Relaxed point defects in InS (Pnnm)

Each is one defect in a periodic cell, named by the atoms that it adds and removes. Nearby atoms may have rearranged, and its site needn't be the most stable one. Unless it was free, the lattice is the bulk crystal's, which may come from another functional.

One interstitial S atom (In24S25, charge -4), loosely relaxed in r2SCAN+rVV10:
49
Lattice="8.9244 0 -3.9582 0 -10.7192 0 0 0 -11.8746" pbc="T T T"
S 6.73 -9.146 -13.983
In 7.248 -6.679 -13.935
S 6.875 -1.696 -13.877
In 6.166 -4.108 -13.784
S 2.725 -9.601 -11.966
In 5.229 -9.532 -11.977
S 4.551 -6.909 -11.858
S 0.115 -3.869 -11.882
S 4.474 -3.794 -11.879
In 8.546 -1.265 -11.903
S 8.661 -6.937 -11.828
In 3.962 -1.273 -11.839
In 6.962 -6.565 -9.984
In 1.735 -4.156 -9.864
In 6.124 -3.963 -9.894
S 6.811 -1.601 -9.875
S 6.306 -9.009 -9.764
In 2.914 -6.718 -9.833
S 2.309 -1.718 -9.837
S 2.166 -9.018 -9.234
S 8.627 -6.835 -8.093
In 4.523 -9.33 -7.877
S 0.073 -3.793 -7.89
S 4.532 -3.756 -7.859
In 4.008 -1.335 -7.852
S 4.613 -6.758 -7.82
In 8.458 -1.269 -7.834
In 0.534 -9.332 -7.395
S 6.648 -9.132 -5.959
In 7.196 -6.67 -6.02
In 1.631 -4.118 -5.881
In 6.178 -4.085 -5.856
S 2.334 -1.677 -5.854
S 6.73 -1.669 -5.887
S 2.911 -9.062 -5.795
In 3.026 -6.563 -5.799
In 0.124 -9.321 -4.679
In 4.949 -9.41 -4.047
S 8.902 -7.023 -4.043
In 8.483 -1.398 -3.963
S 0.032 -3.77 -3.924
S 4.535 -3.762 -3.891
S 4.609 -6.876 -3.76
In 3.936 -1.293 -3.826
S 1.693 -9.079 -2.75
In 1.767 -4.253 -2.006
In 2.767 -6.925 -1.893
S 2.294 -1.792 -1.94
In 0.286 -9.496 -0.615

One interstitial S atom (In24S25, charge +1, atomic moments summing to 0.7 μB), relaxed in r2SCAN+rVV10:
49
Lattice="8.9244 0 -3.9582 0 -10.7192 0 0 0 -11.8746" pbc="T T T"
S 6.707 -9.153 -13.925
In 6.141 -4.061 -13.905
S 6.769 -1.612 -13.859
In 7.14 -6.663 -13.756
In 5.143 -9.578 -11.956
S 4.7 -7.088 -11.983
In 0.616 -9.423 -11.884
S 8.916 -6.96 -11.904
S 4.546 -3.801 -11.903
In 3.956 -1.369 -11.93
S 8.885 -3.706 -11.805
In 8.307 -1.22 -11.827
S 1.815 -5.727 -10.982
In 1.198 -3.668 -9.953
S 2.225 -9.294 -9.891
S 6.628 -9.103 -9.891
In 7.311 -6.649 -9.938
In 6.149 -4.095 -9.904
S 6.701 -1.614 -9.879
S 2.326 -1.543 -9.933
In 3.358 -7.12 -9.849
S 4.451 -3.811 -7.98
In 8.378 -1.261 -7.954
In 5.102 -9.547 -7.864
In 0.56 -9.413 -7.905
S 8.9 -6.953 -7.928
In 3.948 -1.354 -7.922
S 4.529 -7.041 -7.746
In 7.149 -6.599 -6.083
S 6.634 -1.539 -6.062
In 6.121 -4.016 -5.977
S 2.317 -1.596 -5.953
S 2.159 -9.102 -5.927
S 6.685 -9.09 -5.921
In 2.71 -6.649 -5.862
In 1.735 -4.04 -5.936
S 8.732 -3.564 -4.163
In 8.202 -1.124 -4.077
In 5.004 -9.405 -3.971
S 4.43 -6.954 -3.954
S 8.632 -7.046 -3.97
S 0.035 -3.715 -4.023
S 4.508 -3.722 -4.007
In 3.923 -1.262 -3.966
In 0.552 -9.412 -3.929
S 2.186 -9.013 -1.964
In 1.64 -4.034 -2.032
S 2.306 -1.592 -1.993
In 2.852 -6.558 -1.941

In in place of one S atom (In25S23, charge +1), relaxed in r2SCAN+rVV10:
48
Lattice="8.9244 0 -3.9582 0 -10.7192 0 0 0 -11.8746" pbc="T T T"
S 6.576 -9.062 -13.855
In 7.182 -6.62 -13.83
In 6.112 -4.025 -13.801
S 6.579 -1.556 -13.706
In 0.373 -9.419 -11.855
In 4.962 -9.414 -11.858
S 4.395 -6.963 -11.865
S 8.862 -6.957 -11.893
In 3.981 -1.295 -11.899
In 8.357 -1.271 -11.851
S 4.489 -3.78 -11.847
S 2.117 -9.127 -9.912
S 6.618 -9.086 -9.906
In 2.756 -6.737 -9.913
In 7.266 -6.654 -9.897
In 6.207 -4.077 -9.936
S 2.32 -1.596 -9.912
S 6.781 -1.635 -9.862
In 2.183 -4.041 -9.494
S 0.087 -3.725 -7.996
S 4.458 -3.705 -8.002
In 0.516 -9.422 -7.92
In 5.015 -9.378 -7.939
S 4.381 -6.955 -7.9
S 8.87 -6.974 -7.897
In 8.365 -1.316 -7.859
In 3.943 -1.213 -7.89
S 6.656 -9.104 -5.976
In 7.219 -6.649 -5.968
In 6.018 -4.114 -5.978
S 6.655 -1.683 -5.961
S 2.29 -1.619 -5.958
S 2.11 -9.093 -5.936
In 2.739 -6.654 -5.938
In 1.632 -4.073 -5.947
In 5.039 -9.426 -4.001
S 4.47 -6.985 -4.031
In 3.866 -1.221 -3.977
In 0.496 -9.45 -3.945
S 8.827 -6.824 -3.947
S 0.098 -3.767 -3.939
S 4.441 -3.716 -3.943
In 8.284 -1.336 -3.803
In 2.162 -4.154 -2.356
S 2.092 -9.178 -1.954
In 2.829 -6.811 -2.047
S 2.308 -1.65 -1.954
In 0.33 -3.989 -0.174

In in place of one S atom (In25S23, charge +3), relaxed in r2SCAN+rVV10:
48
Lattice="8.9244 0 -3.9582 0 -10.7192 0 0 0 -11.8746" pbc="T T T"
S 6.603 -9.134 -13.929
In 6.069 -4.103 -13.866
S 6.797 -1.68 -13.872
In 7.173 -6.692 -13.812
In 5.067 -9.486 -11.887
In 0.691 -9.275 -11.877
S 4.464 -7.015 -11.909
S 8.86 -6.957 -11.91
S 4.537 -3.767 -11.885
In 3.963 -1.307 -11.88
In 8.472 -1.319 -11.891
In 0.093 -4.073 -11.694
S 2.174 -9.128 -9.886
S 6.667 -9.098 -9.91
In 2.914 -6.754 -9.902
In 7.268 -6.645 -9.895
In 6.248 -4.055 -9.948
S 2.287 -1.649 -9.949
S 6.851 -1.632 -9.919
In 2.287 -4.091 -9.422
S 0.125 -3.783 -8.033
S 4.509 -3.643 -7.996
In 0.467 -9.413 -7.917
In 5.075 -9.438 -7.936
S 4.455 -6.995 -7.865
S 8.845 -6.969 -7.865
In 8.417 -1.335 -7.905
In 3.82 -1.176 -7.902
In 2.728 -6.683 -5.962
In 7.159 -6.711 -5.977
S 2.216 -1.647 -5.955
S 6.603 -9.158 -5.889
S 2.089 -9.108 -5.944
In 5.946 -4.195 -5.933
In 1.611 -4.124 -5.938
S 6.767 -1.789 -5.911
In 0.448 -9.431 -3.986
In 4.878 -9.376 -3.974
S 4.384 -6.928 -3.976
S 8.82 -6.826 -3.962
In 3.766 -1.201 -3.958
In 7.97 -0.736 -3.99
S 0.082 -3.793 -3.919
S 4.358 -3.696 -3.921
In 2.122 -4.048 -2.368
S 2.148 -9.119 -2.02
In 2.798 -6.717 -1.966
S 2.221 -1.598 -1.897

In in place of one S atom (In25S23, charge -1), loosely relaxed in r2SCAN+rVV10:
48
Lattice="8.9244 0 -3.9582 0 -10.7192 0 0 0 -11.8746" pbc="T T T"
S 6.568 -9.078 -13.856
In 7.168 -6.63 -13.852
In 6.152 -3.994 -13.878
S 6.558 -1.511 -13.693
S 8.853 -6.98 -11.906
In 4.003 -1.289 -11.868
In 8.371 -1.289 -11.866
In 0.429 -9.374 -11.806
In 4.972 -9.405 -11.838
S 4.454 -6.953 -11.85
S 4.537 -3.773 -11.846
In 1.85 -3.989 -10.116
S 6.624 -9.1 -9.887
S 2.207 -9.034 -9.887
In 7.286 -6.662 -9.912
In 6.182 -4.101 -9.861
S 6.796 -1.647 -9.865
In 2.838 -6.59 -9.815
S 2.449 -1.575 -9.837
S 0.094 -3.719 -8.057
In 0.575 -9.439 -7.951
In 4.963 -9.426 -7.921
S 8.893 -6.99 -7.921
S 4.582 -3.803 -7.871
In 4.091 -1.344 -7.86
In 8.378 -1.309 -7.863
S 4.517 -6.946 -7.826
In 7.027 -6.697 -6.094
In 1.678 -4.052 -6.056
S 6.649 -9.189 -5.961
S 2.162 -9.089 -5.955
S 2.334 -1.61 -5.969
S 6.671 -1.558 -5.975
In 2.773 -6.63 -5.926
In 6.214 -4.047 -5.793
In 8.686 -4.109 -4.2
In 5.03 -9.462 -4.002
In 0.531 -9.444 -3.954
S 4.445 -7.008 -3.986
S 8.748 -6.853 -4.004
S 0.132 -3.75 -4.016
S 4.396 -3.749 -3.912
In 3.852 -1.271 -3.927
In 8.338 -1.309 -3.783
In 1.947 -4.15 -2.133
In 2.832 -6.767 -1.989
S 2.117 -9.154 -1.943
S 2.286 -1.647 -1.901

In in place of one S atom (In25S23, charge -3), loosely relaxed in r2SCAN+rVV10:
48
Lattice="8.9244 0 -3.9582 0 -10.7192 0 0 0 -11.8746" pbc="T T T"
In 6.253 -4.004 -13.982
S 6.563 -9.14 -13.828
In 7.072 -6.669 -13.757
S 6.616 -1.514 -13.73
In 4.902 -9.461 -11.859
In 0.446 -9.306 -11.859
S 8.87 -7.009 -11.865
S 4.578 -3.817 -11.901
In 3.958 -1.38 -11.873
In 8.343 -1.273 -11.884
S 4.444 -6.988 -11.843
S 2.241 -9.056 -9.878
S 6.593 -9.128 -9.915
In 7.242 -6.692 -9.911
In 1.545 -4.1 -9.908
In 6.2 -4.099 -9.923
S 6.741 -1.612 -9.886
In 2.846 -6.577 -9.799
S 2.41 -1.688 -9.822
In 0.61 -9.451 -7.956
In 4.931 -9.435 -7.946
S 8.876 -6.992 -7.941
S 4.645 -3.839 -7.885
In 4.127 -1.39 -7.903
In 8.357 -1.264 -7.913
S 4.566 -6.945 -7.844
S 0.041 -3.714 -7.81
S 6.615 -1.512 -6.072
S 6.654 -9.182 -6
S 2.216 -9.082 -5.967
In 7.054 -6.687 -6.036
S 2.401 -1.589 -5.976
In 2.842 -6.619 -5.938
In 1.774 -4.026 -5.945
In 6.295 -4.006 -5.802
S 0.075 -3.708 -4.09
In 5.057 -9.467 -3.996
S 4.528 -6.999 -4.016
In 8.553 -4.083 -3.967
S 4.451 -3.768 -3.99
In 8.467 -1.281 -3.961
In 0.607 -9.424 -3.941
S 8.713 -6.826 -3.941
In 3.949 -1.306 -3.936
S 2.207 -9.052 -1.995
In 2.862 -6.586 -2.044
In 1.552 -4.106 -1.965
S 2.35 -1.643 -1.987

In in place of one S atom (In25S23, charge +2, atomic moments summing to 0.6 μB), relaxed in r2SCAN+rVV10:
48
Lattice="8.9244 0 -3.9582 0 -10.7192 0 0 0 -11.8746" pbc="T T T"
S 6.619 -9.077 -13.886
In 7.188 -6.631 -13.817
In 6.115 -4.046 -13.81
S 6.687 -1.601 -13.793
In 0.444 -9.388 -11.885
In 5.023 -9.436 -11.882
S 4.409 -6.981 -11.885
S 8.869 -6.954 -11.895
In 0.373 -4.053 -11.922
S 4.507 -3.761 -11.866
In 3.968 -1.286 -11.869
In 8.393 -1.289 -11.866
S 2.087 -9.137 -9.934
S 6.635 -9.085 -9.908
In 2.8 -6.761 -9.907
In 7.275 -6.646 -9.896
In 6.208 -4.074 -9.941
S 2.29 -1.62 -9.92
S 6.799 -1.639 -9.882
In 2.2 -4.072 -9.45
S 0.096 -3.749 -7.984
S 4.457 -3.683 -8.006
In 0.492 -9.421 -7.917
In 5.035 -9.402 -7.938
S 4.391 -6.976 -7.887
S 8.863 -6.969 -7.884
In 8.368 -1.321 -7.874
In 3.878 -1.197 -7.889
In 7.178 -6.666 -5.991
In 5.988 -4.136 -5.982
S 6.655 -1.705 -5.951
S 2.099 -9.104 -5.936
S 6.631 -9.112 -5.942
In 2.72 -6.668 -5.941
In 1.618 -4.091 -5.923
S 2.259 -1.631 -5.938
In 0.473 -9.445 -3.966
In 4.997 -9.392 -3.981
S 4.416 -6.955 -3.992
S 8.813 -6.81 -3.971
In 3.842 -1.191 -3.968
S 0.098 -3.77 -3.885
S 4.42 -3.692 -3.924
In 8.245 -1.248 -3.932
In 2.22 -4.08 -2.398
S 2.089 -9.154 -1.97
In 2.797 -6.778 -1.999
S 2.283 -1.611 -1.925

In in place of one S atom (In25S23, charge -2, atomic moments summing to 0.6 μB), relaxed in r2SCAN+rVV10:
48
Lattice="8.9244 0 -3.9582 0 -10.7192 0 0 0 -11.8746" pbc="T T T"
In 6.197 -4.003 -13.945
S 6.57 -9.114 -13.843
In 7.128 -6.654 -13.801
S 6.586 -1.513 -13.712
In 4.933 -9.435 -11.856
S 4.45 -6.972 -11.853
S 8.868 -6.998 -11.885
S 4.556 -3.798 -11.882
In 3.982 -1.338 -11.878
In 8.356 -1.285 -11.878
In 0.45 -9.329 -11.838
In 1.706 -4.036 -10.002
S 6.605 -9.114 -9.907
S 2.232 -9.049 -9.882
In 7.265 -6.678 -9.914
In 6.186 -4.103 -9.899
S 6.765 -1.63 -9.881
In 2.846 -6.587 -9.811
S 2.437 -1.626 -9.829
In 0.6 -9.449 -7.95
In 4.95 -9.425 -7.934
S 8.882 -6.993 -7.935
S 4.613 -3.82 -7.883
S 0.073 -3.72 -7.93
In 4.119 -1.366 -7.877
In 8.364 -1.288 -7.893
S 4.544 -6.942 -7.836
In 7.047 -6.69 -6.063
S 6.655 -9.182 -5.977
S 2.196 -9.087 -5.957
In 1.73 -4.037 -5.993
S 2.372 -1.599 -5.972
S 6.643 -1.532 -6.024
In 2.809 -6.623 -5.933
In 6.259 -4.025 -5.799
S 0.091 -3.731 -4.068
In 5.042 -9.468 -3.997
S 4.486 -7.006 -4.002
S 8.738 -6.839 -3.968
In 8.598 -4.086 -4.043
S 4.43 -3.762 -3.965
In 0.572 -9.436 -3.947
In 3.901 -1.297 -3.927
In 8.392 -1.273 -3.864
S 2.166 -9.097 -1.971
In 2.85 -6.667 -2.023
In 1.683 -4.141 -2.014
S 2.314 -1.652 -1.946

S in place of one In atom (In23S25, charge +1), loosely relaxed in r2SCAN+rVV10:
48
Lattice="8.9244 0 -3.9582 0 -10.7192 0 0 0 -11.8746" pbc="T T T"
S 7.029 -1.582 -13.969
S 6.696 -9.127 -13.917
In 6.251 -4.02 -13.883
In 7.217 -6.672 -13.843
S 4.576 -3.697 -11.964
In 5.07 -9.452 -11.943
S 4.46 -6.989 -11.879
S 8.883 -6.977 -11.895
S 0.087 -4.124 -11.868
In 3.894 -1.269 -11.868
In 8.495 -1.252 -11.859
In 7.203 -6.624 -9.973
S 2.202 -1.642 -9.993
S 6.773 -1.597 -9.954
S 6.562 -9.081 -9.91
In 1.75 -4.138 -9.854
In 6.153 -4.038 -9.922
In 2.908 -6.657 -9.808
S 2.522 -9.098 -9.636
In 4.765 -9.33 -8.052
In 8.356 -1.295 -7.962
In 0.686 -9.406 -7.938
S 8.753 -6.914 -7.94
S 8.921 -3.752 -7.932
S 0.086 -3.738 -7.937
S 4.53 -3.675 -7.924
In 3.907 -1.259 -7.878
S 4.504 -6.816 -7.777
S 6.476 -9.109 -6.027
In 7.034 -6.662 -6.044
In 2.778 -6.639 -5.873
In 1.653 -4.095 -5.925
In 6.114 -4.018 -5.889
S 2.262 -1.638 -5.883
S 2.132 -9.076 -5.841
S 6.895 -1.595 -5.841
In 0.284 -9.372 -4.056
S 8.916 -7.041 -4.123
In 5.066 -9.469 -3.977
In 8.671 -1.656 -4.029
S 4.387 -7.025 -3.881
S 4.483 -3.688 -3.878
In 3.805 -1.252 -3.898
In 1.651 -4.122 -2.047
S 1.872 -9.009 -1.941
In 2.858 -6.588 -1.927
S 2.055 -1.607 -1.814
S 0.62 -9.027 -0.32

S in place of one In atom (In23S25, charge +3), loosely relaxed in r2SCAN+rVV10:
48
Lattice="8.9244 0 -3.9582 0 -10.7192 0 0 0 -11.8746" pbc="T T T"
S 7.125 -1.585 -14.081
S 6.767 -9.084 -13.92
In 6.239 -3.975 -13.926
In 7.157 -6.599 -13.769
S 4.604 -3.698 -11.968
In 5.161 -9.467 -11.94
S 0.726 -9.233 -11.893
S 4.512 -7.015 -11.898
S 8.902 -6.952 -11.89
In 8.467 -1.363 -11.891
In 3.962 -1.282 -11.868
S 1.95 -9.138 -10.227
In 2.828 -6.676 -10.003
S 2.19 -1.64 -10.027
S 6.714 -9.073 -9.907
In 7.284 -6.581 -9.897
In 6.149 -4.041 -9.92
S 6.793 -1.61 -9.934
In 1.757 -4.127 -9.831
S 4.3 -7.065 -7.964
S 4.486 -3.668 -7.955
In 5.069 -9.453 -7.921
S 8.848 -6.952 -7.856
S 0.112 -3.795 -7.927
In 8.389 -1.357 -7.943
In 3.796 -1.241 -7.945
In 0.295 -9.418 -7.766
In 7.112 -6.572 -6.009
S 2.061 -9.14 -5.899
S 6.643 -9.058 -5.916
In 2.695 -6.717 -5.938
In 1.734 -4.108 -5.931
In 6.054 -3.974 -5.904
S 2.243 -1.623 -5.929
S 6.97 -1.597 -5.792
In 8.826 -1.206 -4.063
In 0.304 -9.423 -4.008
S 8.878 -6.399 -3.978
S 0.065 -3.786 -3.984
In 3.817 -1.228 -3.961
In 5.074 -9.432 -3.929
S 4.293 -7.047 -3.901
S 4.435 -3.667 -3.889
In 1.71 -4.126 -2.067
In 2.809 -6.647 -1.9
S 2.058 -1.627 -1.762
S 1.954 -9.125 -1.703
S 0.008 -4.319 -0.005

S in place of one In atom (In23S25, charge -1), loosely relaxed in r2SCAN+rVV10:
48
Lattice="8.9244 0 -3.9582 0 -10.7192 0 0 0 -11.8746" pbc="T T T"
In 8.497 -1.3 -15.638
In 7.28 -6.592 -13.955
S 6.56 -9.04 -13.888
In 6.089 -4.054 -13.804
S 6.784 -1.587 -13.804
In 4.975 -9.398 -11.936
S 4.264 -6.976 -11.906
S 8.778 -6.943 -11.865
S 4.447 -3.612 -11.873
S 0.029 -6.888 -11.822
S 0.161 -3.705 -11.839
In 8.357 -1.347 -11.783
In 3.608 -1.11 -11.843
S 1.133 -10.012 -11.666
In 2.487 -6.815 -10.101
S 1.905 -9.346 -9.859
S 6.583 -9.074 -9.934
In 7.155 -6.606 -9.867
In 6.044 -4.05 -9.893
In 1.697 -4.165 -9.82
S 6.759 -1.629 -9.806
S 2.326 -1.744 -9.714
S 4.224 -7.069 -8.118
In 5.043 -9.435 -7.873
S 8.856 -6.961 -7.945
S 0.013 -3.783 -7.879
In 8.462 -1.256 -7.873
In 0.236 -9.412 -7.825
S 4.594 -3.745 -7.805
In 3.972 -1.301 -7.837
S 2.096 -9.085 -6.075
In 2.784 -6.642 -6.055
S 6.599 -9.053 -5.929
In 1.685 -4.084 -5.914
In 6.328 -4.048 -5.889
S 2.297 -1.633 -5.917
In 7.366 -6.653 -5.84
S 6.938 -1.553 -5.814
S 4.51 -6.823 -4.135
In 0.601 -9.397 -4.008
S 0.046 -3.738 -3.956
S 4.575 -3.709 -3.995
In 4.01 -1.274 -4.006
In 4.846 -9.329 -3.928
S 2.462 -9.075 -2.382
In 2.814 -6.635 -2.164
S 2.279 -1.627 -2.076
In 1.715 -4.08 -1.989

S in place of one In atom (In23S25, charge -3), loosely relaxed in r2SCAN+rVV10:
48
Lattice="8.9244 0 -3.9582 0 -10.7192 0 0 0 -11.8746" pbc="T T T"
In 7.261 -6.654 -13.986
S 6.332 -9.022 -13.805
In 6.087 -4.128 -13.812
S 6.621 -1.673 -13.769
S 8.864 -7.187 -12.028
S 0.02 -6.876 -11.852
In 3.832 -1.249 -11.855
In 4.741 -9.339 -11.781
S 4.381 -6.84 -11.833
S 0.062 -3.744 -11.839
S 4.497 -3.711 -11.821
In 8.422 -1.265 -11.836
S 0.253 -10.009 -11.599
In 7.265 -6.756 -10.017
S 6.499 -9.133 -9.891
In 1.682 -4.093 -9.862
In 6.224 -4.109 -9.896
S 6.836 -1.634 -9.862
In 2.862 -6.595 -9.768
S 2.359 -1.684 -9.8
S 2.701 -9.044 -9.629
In 0.243 -9.592 -9.118
In 4.81 -9.303 -7.905
S 8.848 -6.998 -7.949
S 0.019 -3.77 -7.909
S 4.636 -3.716 -7.901
In 4.034 -1.274 -7.861
In 8.445 -1.206 -7.87
S 4.565 -6.756 -7.816
S 6.434 -9.078 -5.908
S 2.314 -9.046 -5.94
In 2.857 -6.616 -5.915
In 1.69 -4.077 -5.936
In 6.273 -4.138 -5.936
S 2.299 -1.64 -5.945
S 6.795 -1.639 -5.935
In 7.324 -6.745 -5.841
In 0.74 -9.391 -3.987
In 4.653 -9.309 -3.956
S 0.051 -3.716 -3.963
S 4.549 -3.735 -4.004
In 3.995 -1.304 -3.959
S 4.496 -6.775 -3.946
In 8.217 -1.396 -3.847
S 2.424 -9.069 -2.146
In 2.787 -6.632 -1.979
In 1.668 -4.08 -1.964
S 2.297 -1.647 -1.991

S in place of one In atom (In23S25, charge +2, atomic moments summing to 0.7 μB), loosely relaxed in r2SCAN+rVV10:
48
Lattice="8.9244 0 -3.9582 0 -10.7192 0 0 0 -11.8746" pbc="T T T"
S 6.744 -9.062 -13.931
In 6.153 -4.006 -13.883
S 6.878 -1.59 -13.921
In 7.198 -6.579 -13.805
In 5.142 -9.451 -11.942
S 0.723 -9.202 -11.896
S 4.503 -7.001 -11.894
S 8.904 -6.959 -11.895
S 0.082 -4.183 -11.888
S 4.534 -3.73 -11.906
In 8.408 -1.374 -11.887
In 3.968 -1.275 -11.879
S 1.94 -9.093 -10.237
In 2.815 -6.648 -9.989
S 2.258 -1.605 -9.968
S 6.71 -9.076 -9.907
In 7.301 -6.594 -9.894
In 6.139 -4.066 -9.908
S 6.784 -1.632 -9.901
In 1.794 -4.078 -9.841
S 4.311 -7.063 -7.957
S 4.473 -3.721 -7.958
In 5.083 -9.455 -7.897
S 8.892 -6.958 -7.872
S 0.106 -3.792 -7.944
In 8.373 -1.365 -7.904
In 3.868 -1.266 -7.934
In 0.297 -9.437 -7.828
In 7.195 -6.555 -5.983
S 2.038 -9.136 -5.935
S 6.669 -9.033 -5.913
In 2.703 -6.708 -5.944
In 1.737 -4.091 -5.942
In 6.061 -4.008 -5.932
S 2.287 -1.621 -5.942
S 6.832 -1.604 -5.876
In 5.065 -9.46 -3.96
In 0.315 -9.439 -4.012
S 0.089 -3.783 -3.973
In 8.651 -1.377 -3.978
S 4.312 -7.056 -3.924
S 4.448 -3.714 -3.936
In 3.842 -1.255 -3.944
In 1.776 -4.078 -2.065
In 2.808 -6.636 -1.925
S 2.228 -1.602 -1.896
S 1.95 -9.095 -1.69
S 0.017 -6.4 -0.011

S in place of one In atom (In23S25, charge -2, atomic moments summing to 0.6 μB), relaxed in r2SCAN+rVV10:
48
Lattice="8.9244 0 -3.9582 0 -10.7192 0 0 0 -11.8746" pbc="T T T"
In 7.216 -6.66 -13.963
S 6.37 -9.049 -13.835
In 6.096 -4.113 -13.821
S 6.666 -1.661 -13.795
S 8.865 -7.117 -12.005
S 0.072 -3.763 -11.851
In 3.868 -1.258 -11.859
In 4.804 -9.357 -11.816
S 4.392 -6.867 -11.845
S 4.511 -3.716 -11.83
In 8.407 -1.296 -11.827
S 0.362 -9.927 -11.474
In 7.257 -6.738 -9.985
S 6.516 -9.127 -9.898
In 1.698 -4.086 -9.87
In 6.221 -4.101 -9.887
S 6.832 -1.629 -9.861
In 2.843 -6.61 -9.81
S 2.326 -1.659 -9.837
S 2.65 -9.071 -9.643
In 0.222 -9.532 -8.887
In 4.819 -9.314 -7.924
S 8.848 -6.99 -7.939
S 0.033 -3.771 -7.917
S 4.62 -3.711 -7.898
In 3.991 -1.272 -7.878
In 8.462 -1.207 -7.883
S 4.533 -6.78 -7.846
S 6.438 -9.107 -5.917
S 2.309 -9.047 -5.947
In 7.262 -6.752 -5.887
In 2.842 -6.614 -5.918
In 1.688 -4.073 -5.931
In 6.263 -4.12 -5.935
S 2.294 -1.635 -5.948
S 6.818 -1.626 -5.923
In 0.732 -9.383 -3.993
In 4.613 -9.307 -3.98
S 4.51 -6.78 -3.958
S 0.05 -3.714 -3.96
S 4.55 -3.735 -3.998
In 3.991 -1.305 -3.958
S 8.87 -7.031 -3.948
In 8.257 -1.371 -3.87
S 2.419 -9.065 -2.149
In 2.804 -6.63 -1.997
In 1.681 -4.077 -1.978
S 2.298 -1.64 -1.975
